Relaxed structures from a DFT study of Se on N's site at the perfect basal screw dislocation in GaN (P63mc)

They can include metastable forms and reference structures, such as a clean host or a free molecule. Learned potentials proposed many of the starting structures, and made any amorphous part.

The defect in the dipole's cell (Ga288N287Se, charge +1), relaxed in r2SCAN:
576
Lattice="16.6421 -15.5336 1.5917 16.5744 15.5336 -1.592 0 0 12.7345" pbc="T T T"
N 23.265 7.459 -0.679
Ga 10.37 8.06 -0.625
N 12.21 7.438 -0.473
Ga 21.428 8.101 -0.513
N 21.437 10.051 -0.492
Ga 12.215 10.656 -0.489
N 21.419 4.89 -0.405
Ga 12.221 5.488 -0.417
N 17.741 7.459 -0.407
Ga 15.901 8.088 -0.398
N 15.907 10.039 -0.4
Ga 17.746 10.679 -0.395
Ga 21.372 2.948 -0.251
N 15.904 4.863 -0.314
Ga 17.737 5.51 -0.325
N 17.744 12.629 -0.32
Ga 15.909 13.259 -0.292
N 12.203 2.262 -0.186
N 17.719 2.275 -0.139
Ga 15.886 2.914 -0.148
Ga 25.815 0.401 0.004
N 15.918 -0.319 0.134
Ga 17.741 0.328 0.107
N 21.37 -0.326 0.195
Ga 12.239 0.317 0.18
Ga 23.12 0.388 0.225
N 3.864 2.275 0.211
Ga 29.764 2.943 0.232
N 17.764 -2.903 0.318
Ga 15.924 -2.268 0.297
N 12.245 -2.917 0.39
Ga 21.442 -2.279 0.411
N 10.43 -0.323 0.378
N 25.964 2.302 0.42
Ga 10.413 -2.266 0.535
Ga 23.297 -4.855 0.649
N 23.284 -2.896 0.622
Ga 7.61 2.9 0.56
N 7.611 4.85 0.609
Ga 26.047 5.493 0.644
N 10.404 -5.495 0.659
N 27.02 -5.522 0.945
Ga 6.702 -4.843 0.943
N 9.428 7.435 0.949
Ga 24.202 8.094 0.891
N 6.694 -2.89 0.968
N 24.207 4.879 0.992
Ga 9.442 5.481 0.964
Ga 27.025 -2.283 1.055
Ga 24.169 2.945 1.058
N 20.501 7.468 1.095
Ga 13.138 8.079 1.123
N 13.142 10.03 1.107
Ga 20.508 10.683 1.116
N 28.856 -2.921 1.198
Ga 4.859 -2.269 1.178
N 9.392 2.247 1.241
N 13.148 4.856 1.198
Ga 20.494 5.523 1.191
N 14.977 7.451 1.192
Ga 18.661 8.098 1.179
N 18.668 10.047 1.188
Ga 14.981 10.67 1.192
N 27.054 -0.333 1.297
Ga 6.65 0.35 1.319
N 18.661 4.875 1.273
Ga 14.981 5.5 1.264
N 14.98 12.621 1.279
Ga 18.667 13.267 1.282
N 4.844 -0.319 1.395
Ga 28.864 0.328 1.435
N 20.46 2.28 1.386
Ga 13.133 2.909 1.397
Ga 18.633 2.926 1.432
N 32.57 -0.325 1.483
Ga 1.176 0.33 1.494
N 14.966 2.269 1.459
N 15.015 -13.26 1.741
N 18.661 -0.317 1.729
Ga 14.993 0.321 1.709
Ga 20.47 0.346 1.747
Ga 18.686 -12.61 1.758
N 13.171 -0.324 1.787
N 28.806 2.27 1.794
Ga 4.798 2.926 1.842
N 18.697 -10.66 1.916
Ga 15.022 -10.02 1.93
N 15.005 -2.909 1.904
Ga 18.679 -2.268 1.904
N 13.183 -10.656 2.005
Ga 20.535 -10.022 1.999
N 15.009 -8.075 1.996
Ga 18.692 -7.439 2.009
N 18.692 -5.489 1.997
Ga 15.006 -4.858 1.994
N 20.519 -2.903 2.004
Ga 13.168 -2.271 1.955
N 24.332 -0.295 1.967
Ga 9.447 0.318 1.961
N 6.592 2.242 2.026
Ga 26.982 2.925 2.002
N 20.531 -8.073 2.093
Ga 13.167 -7.445 2.067
N 13.169 -5.499 2.078
Ga 20.53 -4.857 2.067
N 9.464 -8.091 2.243
N 9.465 -2.904 2.168
Ga 24.249 -2.259 2.211
N 26.99 4.857 2.204
Ga 6.662 5.486 2.19
Ga 24.233 -7.457 2.295
N 24.241 -5.499 2.257
Ga 9.473 -4.852 2.263
N 7.636 -5.488 2.513
Ga 26.078 -4.872 2.513
Ga 7.643 -2.254 2.55
N 23.268 7.456 2.506
N 26.069 -2.918 2.599
N 10.389 4.847 2.594
Ga 23.264 5.51 2.597
Ga 10.366 8.073 2.551
N 12.207 7.447 2.707
Ga 21.43 8.101 2.672
N 21.438 10.05 2.692
Ga 12.217 10.657 2.694
N 3.927 -2.9 2.769
Ga 29.789 -2.276 2.823
N 7.691 -0.311 2.761
N 23.194 2.256 2.753
Ga 10.378 2.903 2.831
N 21.427 4.883 2.779
Ga 12.22 5.494 2.765
N 17.739 7.459 2.777
Ga 15.9 8.089 2.784
N 15.904 10.039 2.782
Ga 17.743 10.68 2.788
Ga 26.073 0.315 2.89
Ga 21.39 2.936 2.936
N 15.904 4.864 2.868
Ga 17.737 5.51 2.86
N 17.74 12.63 2.864
Ga 15.904 13.263 2.888
N 29.802 -0.324 3
Ga 3.914 0.34 3.036
N 12.203 2.26 2.998
N 17.718 2.275 3.045
Ga 15.886 2.915 3.036
N 2.093 -0.317 3.058
Ga 31.627 0.322 3.078
N 17.766 -13.258 3.33
Ga 15.939 -12.613 3.347
N 15.917 -0.32 3.319
Ga 17.738 0.329 3.294
N 21.449 -0.317 3.363
Ga 12.239 0.316 3.364
Ga 23.25 0.359 3.402
N 3.866 2.275 3.395
Ga 29.746 2.914 3.399
N 15.939 -10.666 3.508
Ga 17.776 -10.023 3.515
N 17.762 -2.905 3.503
Ga 15.922 -2.269 3.481
N 21.462 -10.657 3.592
Ga 12.251 -10.024 3.62
N 17.769 -8.075 3.594
Ga 15.93 -7.44 3.589
N 15.93 -5.492 3.588
Ga 17.767 -4.854 3.58
N 12.245 -2.919 3.574
Ga 21.456 -2.272 3.588
N 10.43 -0.324 3.562
N 25.998 2.237 3.592
N 12.237 -8.08 3.668
Ga 21.463 -7.444 3.697
N 21.468 -5.49 3.673
Ga 12.243 -4.864 3.676
Ga 10.413 -2.267 3.718
Ga 7.61 2.9 3.742
Ga 10.397 -7.447 3.821
N 10.403 -5.498 3.842
Ga 23.305 -4.852 3.825
N 23.297 -2.89 3.791
N 7.611 4.849 3.791
Ga 26.046 5.495 3.835
N 23.299 -8.093 3.865
N 27.016 -5.505 4.114
Ga 6.703 -4.844 4.126
Ga 9.441 5.481 4.143
N 9.427 7.435 4.126
Ga 24.202 8.095 4.076
N 6.695 -2.891 4.152
Ga 27.032 -2.299 4.228
Ga 24.202 2.912 4.23
N 24.215 4.857 4.175
N 20.502 7.464 4.277
Ga 13.138 8.079 4.305
N 13.143 10.031 4.291
Ga 20.509 10.682 4.299
N 28.864 -2.927 4.386
Ga 4.86 -2.269 4.361
N 27.076 -0.354 4.397
N 9.393 2.247 4.425
N 13.148 4.855 4.379
Ga 14.981 5.5 4.447
Ga 20.496 5.519 4.372
N 14.977 7.451 4.376
Ga 18.662 8.096 4.361
N 18.669 10.045 4.37
Ga 14.982 10.67 4.374
Ga 6.652 0.35 4.502
N 18.663 4.872 4.456
N 14.981 12.621 4.464
Ga 18.668 13.267 4.462
N 4.848 -0.319 4.578
N 32.548 -0.32 4.648
Ga 28.877 0.31 4.612
N 14.966 2.269 4.642
N 20.465 2.275 4.563
Ga 13.133 2.908 4.579
Ga 18.639 2.923 4.613
Ga 1.161 0.328 4.67
N 15.003 -13.263 4.919
Ga 18.688 -12.61 4.943
N 18.68 -0.317 4.901
Ga 14.993 0.321 4.893
Ga 20.499 0.338 4.908
N 13.172 -0.323 4.971
N 28.811 2.255 4.984
Ga 4.799 2.926 5.025
N 18.698 -10.661 5.099
Ga 15.015 -10.028 5.113
N 15.005 -2.909 5.089
Ga 13.168 -2.271 5.139
Ga 18.686 -2.268 5.083
Ga 9.447 0.319 5.145
N 13.177 -10.675 5.185
Ga 20.535 -10.022 5.182
N 15.006 -8.08 5.18
Ga 18.693 -7.439 5.191
N 18.695 -5.489 5.179
Ga 15.006 -4.857 5.178
Ga 20.533 -4.857 5.246
N 20.526 -2.903 5.18
N 24.295 -0.311 5.158
N 6.593 2.243 5.21
Ga 26.987 2.898 5.179
N 20.532 -8.073 5.274
Ga 13.166 -7.444 5.252
N 13.169 -5.498 5.263
N 9.464 -8.09 5.43
N 24.239 -5.498 5.439
Ga 9.473 -4.851 5.446
N 9.464 -2.903 5.351
Ga 24.244 -2.266 5.391
N 26.988 4.838 5.39
Ga 6.662 5.483 5.371
Ga 24.233 -7.457 5.476
N 7.636 -5.488 5.697
Ga 26.077 -4.872 5.687
Ga 7.643 -2.253 5.733
N 23.268 7.45 5.687
Ga 10.369 8.059 5.727
N 26.067 -2.917 5.774
N 10.387 4.848 5.777
Ga 23.265 5.501 5.775
N 7.691 -0.31 5.945
Ga 26.055 0.288 5.915
N 23.196 2.252 5.935
Ga 12.22 5.489 5.946
N 12.209 7.438 5.887
Ga 21.43 8.098 5.854
N 21.438 10.048 5.875
Ga 12.214 10.656 5.876
N 3.928 -2.901 5.952
Ga 29.789 -2.279 6.009
Ga 10.377 2.904 6.014
N 21.427 4.879 5.962
Ga 17.739 5.508 6.042
N 17.741 7.457 5.96
Ga 15.902 8.087 5.967
N 15.908 10.038 5.963
Ga 17.747 10.678 5.97
N 17.746 12.628 6.046
Ga 21.392 2.932 6.115
N 15.905 4.862 6.051
Ga 15.912 13.26 6.068
N 2.094 -0.317 6.23
N 29.8 -0.328 6.19
Ga 3.915 0.34 6.215
N 12.203 2.262 6.181
N 17.722 2.273 6.226
Ga 15.889 2.913 6.218
Ga 31.626 0.32 6.255
N 17.762 -13.259 6.511
Ga 15.934 -12.617 6.524
N 15.926 -0.318 6.5
N 21.428 -0.322 6.543
Ga 12.238 0.317 6.547
Ga 17.752 0.327 6.471
Ga 23.221 0.354 6.584
N 3.865 2.275 6.577
Ga 29.757 2.916 6.575
N 15.939 -10.669 6.689
Ga 17.776 -10.023 6.696
N 17.767 -2.903 6.684
Ga 15.927 -2.268 6.663
N 10.429 -0.323 6.746
N 21.462 -10.658 6.775
Ga 12.25 -10.033 6.8
N 17.77 -8.075 6.777
Ga 15.931 -7.44 6.77
N 15.932 -5.492 6.77
Ga 17.77 -4.853 6.762
N 12.245 -2.915 6.757
Ga 21.453 -2.274 6.77
N 25.985 2.213 6.803
N 12.236 -8.085 6.851
Ga 21.461 -7.446 6.88
N 21.464 -5.491 6.855
Ga 12.243 -4.859 6.858
Ga 10.413 -2.266 6.902
Ga 7.61 2.901 6.926
N 23.298 -8.097 7.045
Ga 10.399 -7.44 7.003
N 10.405 -5.493 7.025
Ga 23.299 -4.858 7.005
N 23.294 -2.898 6.974
N 7.612 4.851 6.975
Ga 26.043 5.514 7.009
N 27.021 -5.523 7.282
Ga 6.702 -4.842 7.309
N 6.694 -2.889 7.335
Ga 9.442 5.483 7.329
N 9.429 7.441 7.311
Ga 24.199 8.098 7.257
Ga 27.021 -2.289 7.401
Ga 24.193 2.924 7.411
N 24.216 4.864 7.36
Ga 4.859 -2.268 7.545
N 27.04 -0.337 7.491
N 20.502 7.463 7.461
Ga 13.142 8.065 7.482
Ga 18.662 8.096 7.545
N 13.152 10.013 7.462
Ga 20.508 10.683 7.483
N 28.855 -2.922 7.575
N 9.392 2.248 7.609
N 13.147 4.857 7.564
N 18.663 4.871 7.639
Ga 14.984 5.496 7.63
Ga 20.497 5.517 7.555
N 14.982 7.446 7.558
N 18.668 10.045 7.555
Ga 14.988 10.668 7.555
N 14.988 12.62 7.644
Ga 18.667 13.267 7.647
Ga 6.65 0.351 7.686
N 20.466 2.274 7.746
N 4.844 -0.318 7.761
N 32.573 -0.323 7.813
Ga 1.178 0.33 7.844
Ga 28.854 0.322 7.786
N 14.966 2.269 7.824
Ga 13.133 2.909 7.763
Ga 18.64 2.922 7.795
N 15.009 -13.265 8.103
Ga 18.687 -12.609 8.122
N 18.681 -0.317 8.088
Ga 14.995 0.321 8.073
Ga 20.501 0.338 8.094
N 13.173 -0.323 8.153
N 28.817 2.269 8.162
Ga 4.797 2.925 8.209
N 18.698 -10.66 8.281
Ga 15.02 -10.025 8.293
N 15.007 -2.908 8.27
Ga 13.169 -2.271 8.322
Ga 18.687 -2.267 8.268
N 24.204 -0.305 8.31
Ga 9.446 0.319 8.329
Ga 27.02 2.987 8.336
N 13.183 -10.672 8.365
Ga 20.536 -10.022 8.365
N 15.008 -8.077 8.362
Ga 13.17 -7.436 8.429
Ga 18.693 -7.438 8.374
N 13.171 -5.493 8.443
N 18.696 -5.488 8.363
Ga 15.008 -4.855 8.36
Ga 20.534 -4.857 8.431
N 20.529 -2.902 8.366
N 6.592 2.243 8.393
N 20.533 -8.073 8.459
N 9.464 -2.903 8.535
N 9.461 -8.077 8.608
N 24.222 -5.516 8.622
Ga 9.472 -4.85 8.63
Ga 24.237 -2.27 8.573
N 27.008 4.901 8.557
Ga 6.66 5.48 8.558
Ga 24.224 -7.47 8.659
Ga 26.06 -4.927 8.842
Ga 25.878 0.535 8.788
N 7.634 -5.486 8.88
N 26.048 -2.979 8.915
Ga 7.643 -2.253 8.917
N 23.267 7.455 8.87
Ga 10.365 8.069 8.918
N 10.388 4.85 8.961
Ga 23.262 5.509 8.96
Ga 21.43 8.1 9.038
N 3.928 -2.9 9.136
N 7.689 -0.31 9.129
N 23.187 2.246 9.13
N 21.426 4.879 9.146
Ga 12.22 5.493 9.132
N 12.209 7.448 9.073
N 17.74 7.457 9.143
N 15.905 10.037 9.148
N 21.437 10.05 9.059
Ga 12.249 10.601 9.061
Ga 29.797 -2.283 9.189
Ga 10.377 2.905 9.198
N 15.905 4.861 9.235
Ga 17.738 5.508 9.224
Ga 15.901 8.086 9.151
Ga 17.745 10.679 9.155
N 17.743 12.63 9.231
N 29.854 -0.321 9.34
Ga 21.386 2.931 9.302
Ga 15.908 13.263 9.256
N 2.089 -0.316 9.418
Ga 3.913 0.34 9.401
Ga 31.679 0.325 9.411
N 12.203 2.262 9.364
N 17.719 2.273 9.408
Ga 15.887 2.913 9.401
N 17.766 -13.258 9.693
Ga 15.941 -12.61 9.703
N 15.92 -0.319 9.682
N 21.429 -0.321 9.744
Ga 12.239 0.317 9.73
Ga 17.743 0.327 9.651
Ga 29.77 2.958 9.74
Ga 15.925 -2.268 9.846
Ga 23.226 0.352 9.824
N 3.864 2.275 9.762
N 15.941 -10.664 9.872
Ga 17.778 -10.022 9.879
Ga 17.769 -4.854 9.945
N 12.245 -2.917 9.94
N 17.765 -2.904 9.867
N 10.43 -0.323 9.929
N 25.971 2.335 9.873
N 21.46 -10.659 9.959
Ga 12.266 -9.999 9.973
N 12.243 -8.062 10.031
N 17.771 -8.073 9.96
Ga 15.932 -7.437 9.953
N 15.932 -5.49 9.953
N 21.466 -5.489 10.041
Ga 12.244 -4.862 10.043
Ga 21.453 -2.274 9.96
Ga 21.461 -7.445 10.065
Ga 10.413 -2.266 10.085
Ga 7.61 2.9 10.111
N 23.296 -8.101 10.233
Ga 10.398 -7.441 10.189
N 10.403 -5.493 10.209
Ga 23.303 -4.856 10.195
N 23.301 -2.89 10.163
N 7.612 4.851 10.161
Ga 26.049 5.5 10.201
Ga 24.201 8.095 10.442
N 27.012 -5.496 10.483
Ga 6.702 -4.842 10.494
N 6.694 -2.889 10.519
N 24.209 4.88 10.545
Ga 9.442 5.484 10.513
N 9.428 7.441 10.498
Ga 27.013 -2.625 10.564
Ga 24.194 2.942 10.582
N 20.501 7.467 10.643
N 28.893 -2.984 10.747
Ga 4.859 -2.268 10.729
Se 26.979 -0.29 10.742
N 13.148 4.857 10.747
Ga 20.493 5.521 10.736
N 14.982 7.446 10.743
Ga 13.142 8.065 10.68
Ga 18.661 8.097 10.728
N 13.152 10.013 10.671
N 18.667 10.046 10.738
Ga 14.987 10.667 10.744
Ga 20.507 10.683 10.666
N 9.393 2.248 10.792
N 18.66 4.874 10.823
Ga 14.984 5.496 10.814
N 14.984 12.62 10.83
Ga 18.667 13.268 10.832
N 4.844 -0.318 10.945
Ga 6.65 0.351 10.87
N 20.456 2.277 10.932
Ga 13.133 2.909 10.946
N 32.556 -0.316 11.015
Ga 1.171 0.33 11.037
Ga 29.161 0.432 10.994
N 14.967 2.269 11.009
Ga 18.631 2.925 10.979
N 15.014 -13.26 11.283
Ga 18.687 -12.609 11.308
N 13.172 -0.323 11.337
N 18.661 -0.319 11.27
Ga 14.994 0.321 11.258
Ga 20.469 0.341 11.274
N 28.856 2.318 11.348
Ga 4.797 2.925 11.393
N 18.697 -10.66 11.466
N 13.186 -10.648 11.541
Ga 15.027 -10.016 11.479
Ga 20.535 -10.021 11.55
N 15.011 -8.072 11.547
N 18.693 -5.488 11.547
Ga 15.008 -4.855 11.544
N 15.007 -2.908 11.454
N 20.524 -2.905 11.55
Ga 13.168 -2.271 11.505
Ga 18.682 -2.269 11.451
Ga 9.446 0.319 11.512
Ga 26.98 2.885 11.51
N 20.532 -8.072 11.643
Ga 13.17 -7.439 11.62
Ga 18.693 -7.438 11.559
N 13.171 -5.494 11.63
Ga 20.532 -4.859 11.616
N 24.216 -0.313 11.603
N 6.592 2.243 11.577
N 9.464 -2.903 11.719
N 26.994 4.833 11.747
Ga 6.661 5.483 11.743
N 9.464 -8.085 11.796
Ga 24.224 -7.468 11.846
N 24.223 -5.513 11.812
Ga 9.472 -4.851 11.814
Ga 24.232 -2.261 11.78
N 7.635 -5.487 12.063
Ga 26.057 -4.926 12.093
Ga 7.643 -2.253 12.101
N 10.387 4.848 12.145
Ga 23.258 5.513 12.145
N 26.045 -2.972 12.175
N 3.927 -2.9 12.32
N 7.69 -0.31 12.312
N 23.176 2.272 12.312
Ga 29.791 -2.288 12.373
Ga 10.377 2.904 12.382
N 2.089 -0.316 12.605
N 29.851 -0.329 12.589
Ga 3.913 0.34 12.586
Ga 31.676 0.325 12.652
N 17.764 -13.258 12.879
Ga 15.937 -12.612 12.893
N 15.939 -10.665 13.058
N 21.461 -10.658 13.143
Ga 17.777 -10.022 13.065
N 17.77 -8.074 13.145
Ga 15.933 -7.436 13.139
N 15.931 -5.489 13.138
Ga 17.769 -4.853 13.13
Ga 12.251 -10.031 13.166
N 12.238 -8.083 13.217
N 21.461 -5.491 13.226
Ga 12.243 -4.861 13.227
Ga 21.461 -7.445 13.25
N 23.297 -8.097 13.42
Ga 10.399 -7.443 13.372
